Relaxed structures from a DFT study of these cases:
- the reaction Y* + F* + HCl(g) → YCl* + HF(g) at a top Y atom (originally bonded to 3 O and 3 F) on fluorinated bixbyite Y2O3(111), with 3.1 F per nm²
- the reaction YCl* + 2 F* → Y vacancy + YF2Cl(g) at a top Y atom (originally bonded to 3 O and 3 F) on fluorinated bixbyite Y2O3(111), with 3.1 F per nm²
- the reaction Y* + 3 F* → Y vacancy + YF3(g) at a top Y atom (originally bonded to 3 O and 3 F) on fluorinated bixbyite Y2O3(111), with 3.1 F per nm²
- the reaction Y* + 3 F* + HCl(g) → Y vacancy + YF2Cl(g) + HF(g) at a top Y atom (originally bonded to 3 O and 3 F) on fluorinated bixbyite Y2O3(111), with 3.1 F per nm²
- the reaction Y* + F* + SiCl4(g) → YCl* + SiFCl3(g) at a top Y atom (originally bonded to 3 O and 3 F) on fluorinated bixbyite Y2O3(111), with 3.1 F per nm²
- the reaction Y* + 3 F* + SiCl4(g) → Y vacancy + YF2Cl(g) + SiFCl3(g) at a top Y atom (originally bonded to 3 O and 3 F) on fluorinated bixbyite Y2O3(111), with 3.1 F per nm²
- a top Y atom (originally bonded to 3 O and 3 F) carrying 1 Cl (the surface has 1 F fewer) on fluorinated bixbyite Y2O3(111), with 3.1 F per nm²

They can include metastable forms and reference structures, such as a clean host or a free molecule. Learned potentials proposed many of the starting structures, and made any amorphous part.

A slab (ClF11O66Y48), relaxed in r2SCAN+rVV10 with the first 43 atoms held:
126
Lattice="14.9658 0 0 -7.4829 12.9608 0 0 0 27.5" pbc="T T F"
F 4.047 0.017 6.001
F 12.923 3.493 6
F 5.474 9.456 6.006
F 0.049 6.609 6.212
F -1.782 9.61 6.212
F 1.732 9.696 6.212
O 3.622 6.319 6.573
O -3.82 6.661 6.574
O 0.197 12.935 6.573
O 10.936 0.109 6.799
O 9.258 3.16 6.781
O 2.113 3.43 6.799
O 5.593 3.358 6.781
O 7.597 6.435 6.781
O 9.4 9.412 6.8
Y -1.973 5.538 7.064
Y 3.67 8.479 7.064
Y -1.698 11.896 7.064
Y 3.773 2.04 7.223
Y 7.346 2.067 7.154
Y 11.31 2.242 7.223
Y 9.499 5.325 7.154
Y 5.602 5.561 7.154
Y 7.366 8.671 7.223
Y 0 8.637 7.348
Y 1.765 5.469 7.401
Y -3.626 8.694 7.401
Y 1.86 11.75 7.401
Y 0.272 2.369 7.498
Y -5.563 11.536 7.499
Y 5.291 12.004 7.497
O 1.866 0.789 7.745
O 13.347 1.215 7.743
O 7.237 10.947 7.746
O 5.519 0.789 8.097
O 11.52 4.381 8.097
O -0.263 4.499 8.07
O 5.409 7.783 8.095
O 3.713 10.479 8.072
O -3.451 10.934 8.072
O -1.658 7.551 8.281
O 1.77 7.746 8.28
O -0.112 10.617 8.281
O 7.581 2.316 9.297
O 5.697 5.232 9.297
O 9.168 5.405 9.299
O 11.041 1.943 9.464
O 3.652 2.426 9.457
O 7.76 8.584 9.462
O 2.037 5.152 9.617
O -4.039 8.615 9.615
O 2.002 12.147 9.62
O 0.248 2.139 9.719
O -5.753 11.67 9.721
O 5.502 12.101 9.717
Y 2.122 0.934 10.09
Y 13.098 1.358 10.102
Y 7.232 10.658 10.101
Y 5.633 1.337 10.186
Y 10.991 4.205 10.189
Y 5.825 7.405 10.182
Y 0.004 4.322 10.299
Y 7.482 4.319 10.342
Y -3.74 10.792 10.297
Y 3.74 10.804 10.303
Y 9.14 1.225 10.452
Y 3.971 4.425 10.456
Y 1.875 7.285 10.513
Y 9.332 7.305 10.459
Y -2.114 7.693 10.508
Y 0.236 10.938 10.512
O -0.237 6.49 10.879
O 1.99 9.516 10.893
O -1.746 9.916 10.881
O 4.03 0.012 10.987
O 12.939 3.469 11
O 5.477 9.454 10.981
O 7.202 0.054 11.167
O 11.311 6.207 11.172
O 3.929 6.686 11.171
O 5.79 3.226 11.372
O 9.271 3.401 11.369
O 7.384 6.329 11.371
O 1.665 1.112 12.318
O 7.583 10.992 12.347
O 13.189 0.847 12.353
O 9.528 0.86 12.546
O 0.277 4.143 12.513
O 3.445 4.259 12.546
O 9.458 7.852 12.548
O -4.042 10.653 12.511
O 3.799 11.133 12.537
O 1.625 7.454 12.84
O -1.848 7.821 12.835
O 0.211 10.64 12.834
Y -0.235 6.258 13.112
Y 2.184 9.637 13.124
Y -1.955 10.029 13.115
Y 0.04 0.025 13.247
Y -1.758 3.164 13.209
Y 5.623 9.798 13.191
Y -3.855 12.904 13.197
Y 3.641 6.399 13.401
Y -3.754 6.599 13.401
Y 0.096 12.912 13.4
Y 11.27 0.174 13.546
Y 9.346 3.076 13.519
Y 5.456 3.318 13.524
Y 7.631 6.561 13.521
Y 1.964 3.1 13.552
Y 9.178 9.718 13.555
O -2.086 5.205 13.814
O 4.011 8.531 13.807
O -1.935 12.158 13.814
O 7.35 2.189 13.888
O 9.392 5.28 13.887
O 5.699 5.487 13.883
O 11.341 2.334 14.031
O 7.291 8.655 14.042
O 3.807 1.969 14.056
F -0.034 2.06 14.385
F -5.662 11.999 14.38
F 1.986 12.026 14.547
F 1.94 5.194 14.574
F -3.941 8.7 14.566
Cl 5.79 11.883 15.124
